Relaxed structures from a DFT study of Al on C's site in C (Fd-3m)

They can include metastable forms and reference structures, such as a clean host or a free molecule. Learned potentials proposed many of the starting structures, and made any amorphous part.

A periodic cell (AlC215, net moment 1 μB), relaxed in HSE06:
216
Lattice="0 0 10.6793 0 -10.6793 0 10.6793 0 0" pbc="T T T"
C 4.16 -6.801 0.318
C 2.098 -4.739 0.318
C 0.442 -10.235 0.444
C 4.007 -10.237 0.442
C 7.572 -10.242 0.444
C 2.229 -8.458 0.448
C 5.818 -8.487 0.445
C 9.344 -8.457 0.444
C 0.441 -6.671 0.448
C 7.57 -6.678 0.441
C 5.797 -4.9 0.437
C 9.342 -4.893 0.442
C 0.412 -3.081 0.445
C 3.999 -3.102 0.437
C 7.567 -3.112 0.442
C 2.222 -1.329 0.441
C 5.787 -1.332 0.442
C 9.337 -1.327 0.444
C 6.692 -9.361 1.331
C 10.222 -9.357 1.337
C 3.116 -9.348 1.335
C 4.937 -7.606 1.313
C 8.456 -7.567 1.334
Al 3.098 -5.801 1.318
C 6.681 -5.786 1.332
C 10.23 -5.783 1.335
C 1.294 -3.962 1.313
C 4.916 -3.983 1.331
C 8.454 -4.003 1.333
C 3.113 -2.218 1.332
C 6.685 -2.214 1.332
C 10.217 -2.208 1.331
C 1.333 -0.443 1.334
C 4.897 -0.445 1.333
C 8.454 -0.446 1.333
C 1.306 -7.593 1.355
C 2.223 -10.237 2.226
C 5.788 -10.238 2.224
C 9.338 -10.24 2.225
C 0.42 -8.479 2.226
C 4.005 -8.463 2.224
C 7.569 -8.459 2.224
C 5.797 -6.681 2.218
C 9.342 -6.676 2.226
C 0.436 -4.895 2.224
C 7.568 -4.894 2.224
C 2.218 -3.102 2.218
C 5.811 -3.088 2.229
C 9.341 -3.111 2.224
C 0.44 -1.331 2.224
C 4.005 -1.331 2.224
C 7.569 -1.331 2.225
C 2.098 -6.801 2.38
C 4.167 -4.732 2.387
C 1.33 -9.356 3.121
C 4.895 -9.348 3.115
C 8.453 -9.347 3.116
C 6.678 -7.567 3.115
C 10.223 -7.57 3.121
C 4.916 -5.787 3.135
C 8.454 -5.785 3.116
C 3.112 -3.983 3.135
C 6.684 -4.002 3.117
C 10.231 -4.004 3.115
C 1.332 -2.221 3.115
C 4.898 -2.216 3.117
C 8.454 -2.223 3.115
C 3.114 -0.445 3.116
C 6.676 -0.445 3.115
C 10.231 -0.446 3.116
C 3.093 -7.606 3.157
C 1.294 -5.806 3.157
C 0.441 -10.239 4.008
C 4.005 -10.238 4.008
C 7.564 -10.235 4.005
C 2.225 -8.487 4.038
C 5.784 -8.456 4.004
C 9.339 -8.458 4.008
C 0.412 -6.674 4.038
C 3.999 -6.681 4.016
C 7.567 -6.677 4.006
C 2.218 -4.9 4.016
C 5.811 -4.889 4.031
C 9.341 -4.895 4.008
C 0.443 -3.115 4.004
C 4.01 -3.088 4.031
C 7.569 -3.111 4.008
C 2.223 -1.332 4.006
C 5.788 -1.33 4.008
C 9.344 -1.335 4.005
C 3.112 -9.361 4.911
C 6.675 -9.346 4.894
C 10.232 -9.346 4.897
C 1.328 -7.571 4.908
C 4.895 -7.567 4.898
C 8.453 -7.567 4.897
C 3.113 -5.786 4.9
C 6.685 -5.787 4.904
C 10.217 -5.787 4.911
C 1.332 -4.004 4.898
C 4.898 -4.002 4.903
C 8.454 -4.004 4.896
C 3.112 -2.214 4.904
C 6.675 -2.224 4.895
C 10.233 -2.225 4.894
C 1.332 -0.446 4.897
C 4.896 -0.445 4.896
C 8.454 -0.445 4.895
C 2.224 -10.242 5.792
C 5.786 -10.235 5.783
C 9.343 -10.235 5.785
C 0.441 -8.458 5.791
C 4.005 -8.459 5.788
C 7.564 -8.456 5.784
C 2.222 -6.678 5.79
C 5.787 -6.677 5.787
C 9.337 -6.675 5.792
C 0.44 -4.895 5.788
C 4.005 -4.894 5.788
C 7.569 -4.894 5.788
C 2.223 -3.112 5.787
C 5.788 -3.111 5.788
C 9.344 -3.114 5.783
C 0.443 -1.335 5.784
C 4.006 -1.331 5.788
C 7.565 -1.334 5.785
C 1.333 -9.347 6.677
C 4.897 -9.347 6.673
C 8.455 -9.345 6.674
C 3.115 -7.567 6.675
C 6.678 -7.567 6.672
C 10.232 -7.566 6.677
C 1.333 -5.784 6.675
C 4.897 -5.785 6.674
C 8.454 -5.786 6.673
C 3.114 -4.003 6.674
C 6.676 -4.004 6.674
C 10.231 -4.002 6.673
C 1.332 -2.222 6.672
C 4.896 -2.223 6.674
C 8.454 -2.224 6.673
C 3.114 -0.446 6.673
C 6.675 -0.445 6.673
C 10.233 -0.445 6.674
C 0.444 -10.233 7.565
C 4.005 -10.24 7.558
C 7.566 -10.235 7.563
C 2.225 -8.457 7.563
C 5.789 -8.458 7.559
C 9.346 -8.455 7.565
C 0.442 -6.674 7.563
C 4.007 -6.676 7.561
C 7.572 -6.675 7.556
C 2.223 -4.893 7.561
C 5.788 -4.895 7.56
C 9.338 -4.894 7.558
C 0.441 -3.111 7.559
C 4.005 -3.111 7.56
C 7.564 -3.114 7.563
C 2.224 -1.327 7.556
C 5.786 -1.335 7.563
C 9.343 -1.334 7.563
C 3.118 -9.357 8.441
C 4.902 -7.57 8.443
C 3.116 -5.783 8.45
C 6.692 -5.787 8.437
C 10.222 -5.782 8.441
C 1.33 -3.997 8.442
C 3.112 -2.208 8.437
C 6.677 -9.346 8.452
C 10.235 -9.343 8.455
C 1.336 -7.563 8.454
C 8.458 -7.566 8.451
C 4.895 -4.004 8.45
C 8.453 -4.002 8.451
C 6.675 -2.225 8.452
C 10.232 -2.222 8.452
C 1.333 -0.442 8.451
C 4.897 -0.446 8.451
C 8.455 -0.445 8.453
C 2.225 -10.235 9.341
C 5.789 -10.239 9.34
C 9.346 -10.233 9.343
C 0.447 -8.452 9.346
C 4.007 -8.479 9.319
C 7.572 -8.458 9.34
C 2.229 -6.671 9.34
C 5.818 -6.674 9.311
C 9.344 -6.674 9.341
C 0.42 -4.892 9.319
C 4.005 -4.895 9.335
C 7.569 -4.895 9.339
C 2.225 -3.081 9.311
C 5.784 -3.115 9.342
C 9.339 -3.111 9.34
C 0.441 -1.328 9.34
C 4.005 -1.331 9.339
C 7.564 -1.335 9.342
C 4.902 -9.356 10.228
C 1.336 -9.344 10.235
C 8.458 -9.347 10.232
C 3.136 -7.593 10.205
C 6.688 -7.571 10.227
C 10.235 -7.563 10.235
C 1.306 -5.763 10.205
C 4.937 -5.806 10.192
C 8.456 -5.784 10.231
C 3.093 -3.962 10.192
C 6.678 -4.004 10.231
C 10.223 -3.997 10.228
C 1.328 -2.211 10.227
C 4.895 -2.221 10.231
C 8.453 -2.222 10.231
C 3.115 -0.443 10.231
C 6.678 -0.446 10.231
C 10.232 -0.442 10.232

The perfect supercell (C216), relaxed in DD-r2SCAN:
216
Lattice="0 0 10.6793 0 -10.6793 0 10.6793 0 0" pbc="T T T"
C 0.445 -10.234 0.445
C 4.005 -10.234 0.445
C 7.565 -10.234 0.445
C 2.225 -8.454 0.445
C 5.785 -8.454 0.445
C 9.344 -8.454 0.445
C 0.445 -6.675 0.445
C 4.005 -6.675 0.445
C 7.565 -6.675 0.445
C 2.225 -4.895 0.445
C 5.785 -4.895 0.445
C 9.344 -4.895 0.445
C 0.445 -3.115 0.445
C 4.005 -3.115 0.445
C 7.565 -3.115 0.445
C 2.225 -1.335 0.445
C 5.785 -1.335 0.445
C 9.344 -1.335 0.445
C 3.115 -9.344 1.335
C 6.675 -9.344 1.335
C 10.234 -9.344 1.335
C 1.335 -7.565 1.335
C 4.895 -7.565 1.335
C 8.454 -7.565 1.335
C 3.115 -5.785 1.335
C 6.675 -5.785 1.335
C 10.234 -5.785 1.335
C 1.335 -4.005 1.335
C 4.895 -4.005 1.335
C 8.454 -4.005 1.335
C 3.115 -2.225 1.335
C 6.675 -2.225 1.335
C 10.234 -2.225 1.335
C 1.335 -0.445 1.335
C 4.895 -0.445 1.335
C 8.454 -0.445 1.335
C 2.225 -10.234 2.225
C 5.785 -10.234 2.225
C 9.344 -10.234 2.225
C 0.445 -8.454 2.225
C 4.005 -8.454 2.225
C 7.565 -8.454 2.225
C 2.225 -6.675 2.225
C 5.785 -6.675 2.225
C 9.344 -6.675 2.225
C 0.445 -4.895 2.225
C 4.005 -4.895 2.225
C 7.565 -4.895 2.225
C 2.225 -3.115 2.225
C 5.785 -3.115 2.225
C 9.344 -3.115 2.225
C 0.445 -1.335 2.225
C 4.005 -1.335 2.225
C 7.565 -1.335 2.225
C 1.335 -9.344 3.115
C 4.895 -9.344 3.115
C 8.454 -9.344 3.115
C 3.115 -7.565 3.115
C 6.675 -7.565 3.115
C 10.234 -7.565 3.115
C 1.335 -5.785 3.115
C 4.895 -5.785 3.115
C 8.454 -5.785 3.115
C 3.115 -4.005 3.115
C 6.675 -4.005 3.115
C 10.234 -4.005 3.115
C 1.335 -2.225 3.115
C 4.895 -2.225 3.115
C 8.454 -2.225 3.115
C 3.115 -0.445 3.115
C 6.675 -0.445 3.115
C 10.234 -0.445 3.115
C 0.445 -10.234 4.005
C 4.005 -10.234 4.005
C 7.565 -10.234 4.005
C 2.225 -8.454 4.005
C 5.785 -8.454 4.005
C 9.344 -8.454 4.005
C 0.445 -6.675 4.005
C 4.005 -6.675 4.005
C 7.565 -6.675 4.005
C 2.225 -4.895 4.005
C 5.785 -4.895 4.005
C 9.344 -4.895 4.005
C 0.445 -3.115 4.005
C 4.005 -3.115 4.005
C 7.565 -3.115 4.005
C 2.225 -1.335 4.005
C 5.785 -1.335 4.005
C 9.344 -1.335 4.005
C 3.115 -9.344 4.895
C 6.675 -9.344 4.895
C 10.234 -9.344 4.895
C 1.335 -7.565 4.895
C 4.895 -7.565 4.895
C 8.454 -7.565 4.895
C 3.115 -5.785 4.895
C 6.675 -5.785 4.895
C 10.234 -5.785 4.895
C 1.335 -4.005 4.895
C 4.895 -4.005 4.895
C 8.454 -4.005 4.895
C 3.115 -2.225 4.895
C 6.675 -2.225 4.895
C 10.234 -2.225 4.895
C 1.335 -0.445 4.895
C 4.895 -0.445 4.895
C 8.454 -0.445 4.895
C 2.225 -10.234 5.785
C 5.785 -10.234 5.785
C 9.344 -10.234 5.785
C 0.445 -8.454 5.785
C 4.005 -8.454 5.785
C 7.565 -8.454 5.785
C 2.225 -6.675 5.785
C 5.785 -6.675 5.785
C 9.344 -6.675 5.785
C 0.445 -4.895 5.785
C 4.005 -4.895 5.785
C 7.565 -4.895 5.785
C 2.225 -3.115 5.785
C 5.785 -3.115 5.785
C 9.344 -3.115 5.785
C 0.445 -1.335 5.785
C 4.005 -1.335 5.785
C 7.565 -1.335 5.785
C 1.335 -9.344 6.675
C 4.895 -9.344 6.675
C 8.454 -9.344 6.675
C 3.115 -7.565 6.675
C 6.675 -7.565 6.675
C 10.234 -7.565 6.675
C 1.335 -5.785 6.675
C 4.895 -5.785 6.675
C 8.454 -5.785 6.675
C 3.115 -4.005 6.675
C 6.675 -4.005 6.675
C 10.234 -4.005 6.675
C 1.335 -2.225 6.675
C 4.895 -2.225 6.675
C 8.454 -2.225 6.675
C 3.115 -0.445 6.675
C 6.675 -0.445 6.675
C 10.234 -0.445 6.675
C 0.445 -10.234 7.565
C 4.005 -10.234 7.565
C 7.565 -10.234 7.565
C 2.225 -8.454 7.565
C 5.785 -8.454 7.565
C 9.344 -8.454 7.565
C 0.445 -6.675 7.565
C 4.005 -6.675 7.565
C 7.565 -6.675 7.565
C 2.225 -4.895 7.565
C 5.785 -4.895 7.565
C 9.344 -4.895 7.565
C 0.445 -3.115 7.565
C 4.005 -3.115 7.565
C 7.565 -3.115 7.565
C 2.225 -1.335 7.565
C 5.785 -1.335 7.565
C 9.344 -1.335 7.565
C 3.115 -9.344 8.454
C 6.675 -9.344 8.454
C 10.234 -9.344 8.454
C 1.335 -7.565 8.454
C 4.895 -7.565 8.454
C 8.454 -7.565 8.454
C 3.115 -5.785 8.454
C 6.675 -5.785 8.454
C 10.234 -5.785 8.454
C 1.335 -4.005 8.454
C 4.895 -4.005 8.454
C 8.454 -4.005 8.454
C 3.115 -2.225 8.454
C 6.675 -2.225 8.454
C 10.234 -2.225 8.454
C 1.335 -0.445 8.454
C 4.895 -0.445 8.454
C 8.454 -0.445 8.454
C 2.225 -10.234 9.344
C 5.785 -10.234 9.344
C 9.344 -10.234 9.344
C 0.445 -8.454 9.344
C 4.005 -8.454 9.344
C 7.565 -8.454 9.344
C 2.225 -6.675 9.344
C 5.785 -6.675 9.344
C 9.344 -6.675 9.344
C 0.445 -4.895 9.344
C 4.005 -4.895 9.344
C 7.565 -4.895 9.344
C 2.225 -3.115 9.344
C 5.785 -3.115 9.344
C 9.344 -3.115 9.344
C 0.445 -1.335 9.344
C 4.005 -1.335 9.344
C 7.565 -1.335 9.344
C 1.335 -9.344 10.234
C 4.895 -9.344 10.234
C 8.454 -9.344 10.234
C 3.115 -7.565 10.234
C 6.675 -7.565 10.234
C 10.234 -7.565 10.234
C 1.335 -5.785 10.234
C 4.895 -5.785 10.234
C 8.454 -5.785 10.234
C 3.115 -4.005 10.234
C 6.675 -4.005 10.234
C 10.234 -4.005 10.234
C 1.335 -2.225 10.234
C 4.895 -2.225 10.234
C 8.454 -2.225 10.234
C 3.115 -0.445 10.234
C 6.675 -0.445 10.234
C 10.234 -0.445 10.234

The perfect supercell (C216), relaxed in HISS:
216
Lattice="0 0 10.6793 0 -10.6793 0 10.6793 0 0" pbc="T T T"
C 0.445 -10.234 0.445
C 4.005 -10.234 0.445
C 7.565 -10.234 0.445
C 2.225 -8.454 0.445
C 5.785 -8.454 0.445
C 9.344 -8.454 0.445
C 0.445 -6.675 0.445
C 4.005 -6.675 0.445
C 7.565 -6.675 0.445
C 2.225 -4.895 0.445
C 5.785 -4.895 0.445
C 9.344 -4.895 0.445
C 0.445 -3.115 0.445
C 4.005 -3.115 0.445
C 7.565 -3.115 0.445
C 2.225 -1.335 0.445
C 5.785 -1.335 0.445
C 9.344 -1.335 0.445
C 3.115 -9.344 1.335
C 6.675 -9.344 1.335
C 10.234 -9.344 1.335
C 1.335 -7.565 1.335
C 4.895 -7.565 1.335
C 8.454 -7.565 1.335
C 3.115 -5.785 1.335
C 6.675 -5.785 1.335
C 10.234 -5.785 1.335
C 1.335 -4.005 1.335
C 4.895 -4.005 1.335
C 8.454 -4.005 1.335
C 3.115 -2.225 1.335
C 6.675 -2.225 1.335
C 10.234 -2.225 1.335
C 1.335 -0.445 1.335
C 4.895 -0.445 1.335
C 8.454 -0.445 1.335
C 2.225 -10.234 2.225
C 5.785 -10.234 2.225
C 9.344 -10.234 2.225
C 0.445 -8.454 2.225
C 4.005 -8.454 2.225
C 7.565 -8.454 2.225
C 2.225 -6.675 2.225
C 5.785 -6.675 2.225
C 9.344 -6.675 2.225
C 0.445 -4.895 2.225
C 4.005 -4.895 2.225
C 7.565 -4.895 2.225
C 2.225 -3.115 2.225
C 5.785 -3.115 2.225
C 9.344 -3.115 2.225
C 0.445 -1.335 2.225
C 4.005 -1.335 2.225
C 7.565 -1.335 2.225
C 1.335 -9.344 3.115
C 4.895 -9.344 3.115
C 8.454 -9.344 3.115
C 3.115 -7.565 3.115
C 6.675 -7.565 3.115
C 10.234 -7.565 3.115
C 1.335 -5.785 3.115
C 4.895 -5.785 3.115
C 8.454 -5.785 3.115
C 3.115 -4.005 3.115
C 6.675 -4.005 3.115
C 10.234 -4.005 3.115
C 1.335 -2.225 3.115
C 4.895 -2.225 3.115
C 8.454 -2.225 3.115
C 3.115 -0.445 3.115
C 6.675 -0.445 3.115
C 10.234 -0.445 3.115
C 0.445 -10.234 4.005
C 4.005 -10.234 4.005
C 7.565 -10.234 4.005
C 2.225 -8.454 4.005
C 5.785 -8.454 4.005
C 9.344 -8.454 4.005
C 0.445 -6.675 4.005
C 4.005 -6.675 4.005
C 7.565 -6.675 4.005
C 2.225 -4.895 4.005
C 5.785 -4.895 4.005
C 9.344 -4.895 4.005
C 0.445 -3.115 4.005
C 4.005 -3.115 4.005
C 7.565 -3.115 4.005
C 2.225 -1.335 4.005
C 5.785 -1.335 4.005
C 9.344 -1.335 4.005
C 3.115 -9.344 4.895
C 6.675 -9.344 4.895
C 10.234 -9.344 4.895
C 1.335 -7.565 4.895
C 4.895 -7.565 4.895
C 8.454 -7.565 4.895
C 3.115 -5.785 4.895
C 6.675 -5.785 4.895
C 10.234 -5.785 4.895
C 1.335 -4.005 4.895
C 4.895 -4.005 4.895
C 8.454 -4.005 4.895
C 3.115 -2.225 4.895
C 6.675 -2.225 4.895
C 10.234 -2.225 4.895
C 1.335 -0.445 4.895
C 4.895 -0.445 4.895
C 8.454 -0.445 4.895
C 2.225 -10.234 5.785
C 5.785 -10.234 5.785
C 9.344 -10.234 5.785
C 0.445 -8.454 5.785
C 4.005 -8.454 5.785
C 7.565 -8.454 5.785
C 2.225 -6.675 5.785
C 5.785 -6.675 5.785
C 9.344 -6.675 5.785
C 0.445 -4.895 5.785
C 4.005 -4.895 5.785
C 7.565 -4.895 5.785
C 2.225 -3.115 5.785
C 5.785 -3.115 5.785
C 9.344 -3.115 5.785
C 0.445 -1.335 5.785
C 4.005 -1.335 5.785
C 7.565 -1.335 5.785
C 1.335 -9.344 6.675
C 4.895 -9.344 6.675
C 8.454 -9.344 6.675
C 3.115 -7.565 6.675
C 6.675 -7.565 6.675
C 10.234 -7.565 6.675
C 1.335 -5.785 6.675
C 4.895 -5.785 6.675
C 8.454 -5.785 6.675
C 3.115 -4.005 6.675
C 6.675 -4.005 6.675
C 10.234 -4.005 6.675
C 1.335 -2.225 6.675
C 4.895 -2.225 6.675
C 8.454 -2.225 6.675
C 3.115 -0.445 6.675
C 6.675 -0.445 6.675
C 10.234 -0.445 6.675
C 0.445 -10.234 7.565
C 4.005 -10.234 7.565
C 7.565 -10.234 7.565
C 2.225 -8.454 7.565
C 5.785 -8.454 7.565
C 9.344 -8.454 7.565
C 0.445 -6.675 7.565
C 4.005 -6.675 7.565
C 7.565 -6.675 7.565
C 2.225 -4.895 7.565
C 5.785 -4.895 7.565
C 9.344 -4.895 7.565
C 0.445 -3.115 7.565
C 4.005 -3.115 7.565
C 7.565 -3.115 7.565
C 2.225 -1.335 7.565
C 5.785 -1.335 7.565
C 9.344 -1.335 7.565
C 3.115 -9.344 8.454
C 6.675 -9.344 8.454
C 10.234 -9.344 8.454
C 1.335 -7.565 8.454
C 4.895 -7.565 8.454
C 8.454 -7.565 8.454
C 3.115 -5.785 8.454
C 6.675 -5.785 8.454
C 10.234 -5.785 8.454
C 1.335 -4.005 8.454
C 4.895 -4.005 8.454
C 8.454 -4.005 8.454
C 3.115 -2.225 8.454
C 6.675 -2.225 8.454
C 10.234 -2.225 8.454
C 1.335 -0.445 8.454
C 4.895 -0.445 8.454
C 8.454 -0.445 8.454
C 2.225 -10.234 9.344
C 5.785 -10.234 9.344
C 9.344 -10.234 9.344
C 0.445 -8.454 9.344
C 4.005 -8.454 9.344
C 7.565 -8.454 9.344
C 2.225 -6.675 9.344
C 5.785 -6.675 9.344
C 9.344 -6.675 9.344
C 0.445 -4.895 9.344
C 4.005 -4.895 9.344
C 7.565 -4.895 9.344
C 2.225 -3.115 9.344
C 5.785 -3.115 9.344
C 9.344 -3.115 9.344
C 0.445 -1.335 9.344
C 4.005 -1.335 9.344
C 7.565 -1.335 9.344
C 1.335 -9.344 10.234
C 4.895 -9.344 10.234
C 8.454 -9.344 10.234
C 3.115 -7.565 10.234
C 6.675 -7.565 10.234
C 10.234 -7.565 10.234
C 1.335 -5.785 10.234
C 4.895 -5.785 10.234
C 8.454 -5.785 10.234
C 3.115 -4.005 10.234
C 6.675 -4.005 10.234
C 10.234 -4.005 10.234
C 1.335 -2.225 10.234
C 4.895 -2.225 10.234
C 8.454 -2.225 10.234
C 3.115 -0.445 10.234
C 6.675 -0.445 10.234
C 10.234 -0.445 10.234

The perfect supercell (C216), relaxed in r2SCAN:
216
Lattice="0 0 10.6793 0 -10.6793 0 10.6793 0 0" pbc="T T T"
C 0.445 -10.234 0.445
C 4.005 -10.234 0.445
C 7.565 -10.234 0.445
C 2.225 -8.454 0.445
C 5.785 -8.454 0.445
C 9.344 -8.454 0.445
C 0.445 -6.675 0.445
C 4.005 -6.675 0.445
C 7.565 -6.675 0.445
C 2.225 -4.895 0.445
C 5.785 -4.895 0.445
C 9.344 -4.895 0.445
C 0.445 -3.115 0.445
C 4.005 -3.115 0.445
C 7.565 -3.115 0.445
C 2.225 -1.335 0.445
C 5.785 -1.335 0.445
C 9.344 -1.335 0.445
C 3.115 -9.344 1.335
C 6.675 -9.344 1.335
C 10.234 -9.344 1.335
C 1.335 -7.565 1.335
C 4.895 -7.565 1.335
C 8.454 -7.565 1.335
C 3.115 -5.785 1.335
C 6.675 -5.785 1.335
C 10.234 -5.785 1.335
C 1.335 -4.005 1.335
C 4.895 -4.005 1.335
C 8.454 -4.005 1.335
C 3.115 -2.225 1.335
C 6.675 -2.225 1.335
C 10.234 -2.225 1.335
C 1.335 -0.445 1.335
C 4.895 -0.445 1.335
C 8.454 -0.445 1.335
C 2.225 -10.234 2.225
C 5.785 -10.234 2.225
C 9.344 -10.234 2.225
C 0.445 -8.454 2.225
C 4.005 -8.454 2.225
C 7.565 -8.454 2.225
C 2.225 -6.675 2.225
C 5.785 -6.675 2.225
C 9.344 -6.675 2.225
C 0.445 -4.895 2.225
C 4.005 -4.895 2.225
C 7.565 -4.895 2.225
C 2.225 -3.115 2.225
C 5.785 -3.115 2.225
C 9.344 -3.115 2.225
C 0.445 -1.335 2.225
C 4.005 -1.335 2.225
C 7.565 -1.335 2.225
C 1.335 -9.344 3.115
C 4.895 -9.344 3.115
C 8.454 -9.344 3.115
C 3.115 -7.565 3.115
C 6.675 -7.565 3.115
C 10.234 -7.565 3.115
C 1.335 -5.785 3.115
C 4.895 -5.785 3.115
C 8.454 -5.785 3.115
C 3.115 -4.005 3.115
C 6.675 -4.005 3.115
C 10.234 -4.005 3.115
C 1.335 -2.225 3.115
C 4.895 -2.225 3.115
C 8.454 -2.225 3.115
C 3.115 -0.445 3.115
C 6.675 -0.445 3.115
C 10.234 -0.445 3.115
C 0.445 -10.234 4.005
C 4.005 -10.234 4.005
C 7.565 -10.234 4.005
C 2.225 -8.454 4.005
C 5.785 -8.454 4.005
C 9.344 -8.454 4.005
C 0.445 -6.675 4.005
C 4.005 -6.675 4.005
C 7.565 -6.675 4.005
C 2.225 -4.895 4.005
C 5.785 -4.895 4.005
C 9.344 -4.895 4.005
C 0.445 -3.115 4.005
C 4.005 -3.115 4.005
C 7.565 -3.115 4.005
C 2.225 -1.335 4.005
C 5.785 -1.335 4.005
C 9.344 -1.335 4.005
C 3.115 -9.344 4.895
C 6.675 -9.344 4.895
C 10.234 -9.344 4.895
C 1.335 -7.565 4.895
C 4.895 -7.565 4.895
C 8.454 -7.565 4.895
C 3.115 -5.785 4.895
C 6.675 -5.785 4.895
C 10.234 -5.785 4.895
C 1.335 -4.005 4.895
C 4.895 -4.005 4.895
C 8.454 -4.005 4.895
C 3.115 -2.225 4.895
C 6.675 -2.225 4.895
C 10.234 -2.225 4.895
C 1.335 -0.445 4.895
C 4.895 -0.445 4.895
C 8.454 -0.445 4.895
C 2.225 -10.234 5.785
C 5.785 -10.234 5.785
C 9.344 -10.234 5.785
C 0.445 -8.454 5.785
C 4.005 -8.454 5.785
C 7.565 -8.454 5.785
C 2.225 -6.675 5.785
C 5.785 -6.675 5.785
C 9.344 -6.675 5.785
C 0.445 -4.895 5.785
C 4.005 -4.895 5.785
C 7.565 -4.895 5.785
C 2.225 -3.115 5.785
C 5.785 -3.115 5.785
C 9.344 -3.115 5.785
C 0.445 -1.335 5.785
C 4.005 -1.335 5.785
C 7.565 -1.335 5.785
C 1.335 -9.344 6.675
C 4.895 -9.344 6.675
C 8.454 -9.344 6.675
C 3.115 -7.565 6.675
C 6.675 -7.565 6.675
C 10.234 -7.565 6.675
C 1.335 -5.785 6.675
C 4.895 -5.785 6.675
C 8.454 -5.785 6.675
C 3.115 -4.005 6.675
C 6.675 -4.005 6.675
C 10.234 -4.005 6.675
C 1.335 -2.225 6.675
C 4.895 -2.225 6.675
C 8.454 -2.225 6.675
C 3.115 -0.445 6.675
C 6.675 -0.445 6.675
C 10.234 -0.445 6.675
C 0.445 -10.234 7.565
C 4.005 -10.234 7.565
C 7.565 -10.234 7.565
C 2.225 -8.454 7.565
C 5.785 -8.454 7.565
C 9.344 -8.454 7.565
C 0.445 -6.675 7.565
C 4.005 -6.675 7.565
C 7.565 -6.675 7.565
C 2.225 -4.895 7.565
C 5.785 -4.895 7.565
C 9.344 -4.895 7.565
C 0.445 -3.115 7.565
C 4.005 -3.115 7.565
C 7.565 -3.115 7.565
C 2.225 -1.335 7.565
C 5.785 -1.335 7.565
C 9.344 -1.335 7.565
C 3.115 -9.344 8.454
C 6.675 -9.344 8.454
C 10.234 -9.344 8.454
C 1.335 -7.565 8.454
C 4.895 -7.565 8.454
C 8.454 -7.565 8.454
C 3.115 -5.785 8.454
C 6.675 -5.785 8.454
C 10.234 -5.785 8.454
C 1.335 -4.005 8.454
C 4.895 -4.005 8.454
C 8.454 -4.005 8.454
C 3.115 -2.225 8.454
C 6.675 -2.225 8.454
C 10.234 -2.225 8.454
C 1.335 -0.445 8.454
C 4.895 -0.445 8.454
C 8.454 -0.445 8.454
C 2.225 -10.234 9.344
C 5.785 -10.234 9.344
C 9.344 -10.234 9.344
C 0.445 -8.454 9.344
C 4.005 -8.454 9.344
C 7.565 -8.454 9.344
C 2.225 -6.675 9.344
C 5.785 -6.675 9.344
C 9.344 -6.675 9.344
C 0.445 -4.895 9.344
C 4.005 -4.895 9.344
C 7.565 -4.895 9.344
C 2.225 -3.115 9.344
C 5.785 -3.115 9.344
C 9.344 -3.115 9.344
C 0.445 -1.335 9.344
C 4.005 -1.335 9.344
C 7.565 -1.335 9.344
C 1.335 -9.344 10.234
C 4.895 -9.344 10.234
C 8.454 -9.344 10.234
C 3.115 -7.565 10.234
C 6.675 -7.565 10.234
C 10.234 -7.565 10.234
C 1.335 -5.785 10.234
C 4.895 -5.785 10.234
C 8.454 -5.785 10.234
C 3.115 -4.005 10.234
C 6.675 -4.005 10.234
C 10.234 -4.005 10.234
C 1.335 -2.225 10.234
C 4.895 -2.225 10.234
C 8.454 -2.225 10.234
C 3.115 -0.445 10.234
C 6.675 -0.445 10.234
C 10.234 -0.445 10.234
